Relaxed crystal structures

Zn6Ti36PN23 (Cm), no spin, relaxed in r2SCAN:
{"group": "Cm", "cell": {"a": 10.226, "b": 9.222, "c": 16.029, "beta": 90.42}, "sites": [["Zn", "2a", 0.1619, 0, 0.25], ["Zn", "4b", 0.1618, 0.3336, 0.2502], ["Zn", "2a", 0.8398, 0, 0.751], ["Zn", "4b", 0.8376, 0.3347, 0.7534], ["Ti", "2a", -0.0036, 0, 0.0039], ["Ti", "4b", -0.0024, 0.3337, 0.0028], ["Ti", "2a", 0.999, 0, 0.4973], ["Ti", "4b", 0.0004, 0.3344, 0.4975], ["Ti", "2a", 0.8596, 0, 0.2498], ["Ti", "4b", 0.8602, 0.3336, 0.25], ["Ti", "2a", 0.1417, 0, 0.7713], ["Ti", "4b", 0.1368, 0.3335, 0.7528], ["Ti", "2a", 0.2777, 0, 0.0814], ["Ti", "4b", 0.2772, 0.3331, 0.0816], ["Ti", "2a", 0.7184, 0, 0.5775], ["Ti", "4b", 0.7265, 0.3204, 0.5715], ["Ti", "2a", 0.2805, 0, 0.4183], ["Ti", "4b", 0.2802, 0.3343, 0.4176], ["Ti", "2a", 0.7172, 0, 0.9243], ["Ti", "4b", 0.7185, 0.3308, 0.9263], ["Ti", "2a", 0.461, 0, 0.646], ["Ti", "4b", 0.4546, 0.3187, 0.6472], ["Ti", "2a", 0.5345, 0, 0.1484], ["Ti", "4b", 0.5344, 0.333, 0.149], ["Ti", "2a", 0.46, 0, 0.8565], ["Ti", "4b", 0.4602, 0.3323, 0.8574], ["Ti", "2a", 0.5362, 0, 0.3515], ["Ti", "4b", 0.5365, 0.3335, 0.3509], ["P", "2a", 0.1015, 0, 0.6315], ["N", "4b", 0.0904, 0.3372, 0.6199], ["N", "2a", 0.907, 0, 0.1234], ["N", "4b", 0.9073, 0.3334, 0.1225], ["N", "2a", 0.086, 0, 0.8891], ["N", "4b", 0.0884, 0.3343, 0.882], ["N", "2a", 0.9095, 0, 0.3778], ["N", "4b", 0.9096, 0.3332, 0.3775], ["N", "2a", 0.3651, 0, 0.5353], ["N", "4b", 0.3632, 0.335, 0.5364], ["N", "2a", 0.6359, 0, 0.0416], ["N", "4b", 0.636, 0.3328, 0.0427], ["N", "2a", 0.3597, 0, 0.9641], ["N", "4b", 0.3589, 0.3338, 0.9641], ["N", "2a", 0.6385, 0, 0.4589], ["N", "4b", 0.6395, 0.3307, 0.4572]]}

Zn6Ti36CN23 (Cm), no spin, relaxed in r2SCAN:
{"group": "Cm", "cell": {"a": 10.211, "b": 9.169, "c": 15.884, "beta": 90.03}, "sites": [["Zn", "2a", 0.1619, 0, 0.25], ["Zn", "4b", 0.1619, 0.3333, 0.2501], ["Zn", "2a", 0.8383, 0, 0.7506], ["Zn", "4b", 0.838, 0.3333, 0.7509], ["Ti", "2a", -0.0003, 0, 0.0008], ["Ti", "4b", -0.0002, 0.3334, 0.0005], ["Ti", "2a", 0.0014, 0, 0.5001], ["Ti", "4b", -0.0003, 0.333, 0.5], ["Ti", "2a", 0.8604, 0, 0.2497], ["Ti", "4b", 0.8606, 0.3334, 0.25], ["Ti", "2a", 0.1392, 0, 0.7517], ["Ti", "4b", 0.1388, 0.3332, 0.7503], ["Ti", "2a", 0.2788, 0, 0.0795], ["Ti", "4b", 0.2788, 0.3333, 0.0795], ["Ti", "2a", 0.7206, 0, 0.5788], ["Ti", "4b", 0.7206, 0.334, 0.5786], ["Ti", "2a", 0.279, 0, 0.4204], ["Ti", "4b", 0.2792, 0.3335, 0.4203], ["Ti", "2a", 0.7205, 0, 0.9213], ["Ti", "4b", 0.7206, 0.3332, 0.9215], ["Ti", "2a", 0.4631, 0, 0.6477], ["Ti", "4b", 0.4623, 0.3317, 0.6475], ["Ti", "2a", 0.5359, 0, 0.1476], ["Ti", "4b", 0.5358, 0.3332, 0.1477], ["Ti", "2a", 0.4637, 0, 0.8531], ["Ti", "4b", 0.4638, 0.3334, 0.8536], ["Ti", "2a", 0.536, 0, 0.3526], ["Ti", "4b", 0.5358, 0.3334, 0.3523], ["C", "2a", 0.0907, 0, 0.6216], ["N", "4b", 0.0908, 0.3337, 0.6209], ["N", "2a", 0.9084, 0, 0.1214], ["N", "4b", 0.9084, 0.3334, 0.1213], ["N", "2a", 0.0909, 0, 0.8804], ["N", "4b", 0.0912, 0.3334, 0.8795], ["N", "2a", 0.9086, 0, 0.379], ["N", "4b", 0.9086, 0.3333, 0.3789], ["N", "2a", 0.3625, 0, 0.5389], ["N", "4b", 0.3619, 0.3336, 0.539], ["N", "2a", 0.638, 0, 0.0398], ["N", "4b", 0.6381, 0.3333, 0.0399], ["N", "2a", 0.3616, 0, 0.961], ["N", "4b", 0.3614, 0.3333, 0.9612], ["N", "2a", 0.638, 0, 0.4605], ["N", "4b", 0.6384, 0.3329, 0.4602]]}

Zn6Ti36BN24 (Cm), no spin, relaxed in r2SCAN:
{"group": "Cm", "cell": {"a": 10.189, "b": 9.202, "c": 16.116, "beta": 90.09}, "sites": [["Zn", "2a", 0.1619, 0, 0.25], ["Zn", "4b", 0.1613, 0.3315, 0.2502], ["Zn", "2a", 0.8408, 0, 0.7507], ["Zn", "4b", 0.8385, 0.3329, 0.7517], ["Ti", "2a", -0.0001, 0, 0], ["Ti", "4b", 0.0001, 0.3321, -0.0029], ["Ti", "2a", 0.0018, 0, 0.501], ["Ti", "4b", -0.0001, 0.3314, 0.5035], ["Ti", "2a", 0.8642, 0, 0.2494], ["Ti", "4b", 0.8682, 0.3349, 0.25], ["Ti", "2a", 0.1397, 0, 0.756], ["Ti", "4b", 0.1386, 0.3331, 0.7503], ["Ti", "2a", 0.277, 0, 0.0753], ["Ti", "4b", 0.2796, 0.3342, 0.0777], ["Ti", "2a", 0.7213, 0, 0.5813], ["Ti", "4b", 0.7228, 0.3311, 0.5785], ["Ti", "2a", 0.2766, 0, 0.4246], ["Ti", "4b", 0.28, 0.3344, 0.4216], ["Ti", "2a", 0.7208, 0, 0.9187], ["Ti", "4b", 0.7205, 0.3327, 0.9208], ["Ti", "2a", 0.4614, 0, 0.6489], ["Ti", "4b", 0.4604, 0.3282, 0.6482], ["Ti", "2a", 0.5336, 0, 0.1367], ["Ti", "4b", 0.5357, 0.3344, 0.1448], ["Ti", "2a", 0.463, 0, 0.8522], ["Ti", "4b", 0.4639, 0.3334, 0.8542], ["Ti", "2a", 0.5335, 0, 0.3635], ["Ti", "4b", 0.5356, 0.3347, 0.355], ["B", "2a", 0.0924, 0, 0.6244], ["N", "4b", 0.0908, 0.3348, 0.6223], ["N", "2a", 0.9078, 0, 0.12], ["N", "4b", 0.9071, 0.3319, 0.1168], ["N", "2a", 0.0906, 0, 0.8816], ["N", "4b", 0.0913, 0.3336, 0.8783], ["N", "2a", 0.908, 0, 0.3806], ["N", "4b", 0.9071, 0.332, 0.3832], ["N", "2a", 0.3637, 0, 0.5402], ["N", "4b", 0.3621, 0.334, 0.5399], ["N", "2a", 0.6406, 0, 0.0328], ["N", "4b", 0.6379, 0.3326, 0.0382], ["N", "2a", 0.3619, 0, 0.9592], ["N", "4b", 0.3614, 0.3338, 0.9602], ["N", "2a", 0.6409, 0, 0.4673], ["N", "4b", 0.6386, 0.3318, 0.4618], ["N", "2a", 0.4844, 0, 0.2501]]}

ZnTi6N4 (Cmcm), relaxed in revTPSS:
{"group": "Cmcm", "cell": {"a": 3.049, "b": 10.19, "c": 15.844}, "sites": [["Zn", "4c", 0, 0.1608, 0.25], ["Ti", "4a", 0, 0, 0], ["Ti", "4c", 0, 0.8599, 0.25], ["Ti", "8f", 0, 0.2782, 0.0794], ["Ti", "8f", 0, 0.464, 0.6474], ["N", "8f", 0, 0.0922, 0.6213], ["N", "8f", 0, 0.3617, 0.5395]]}
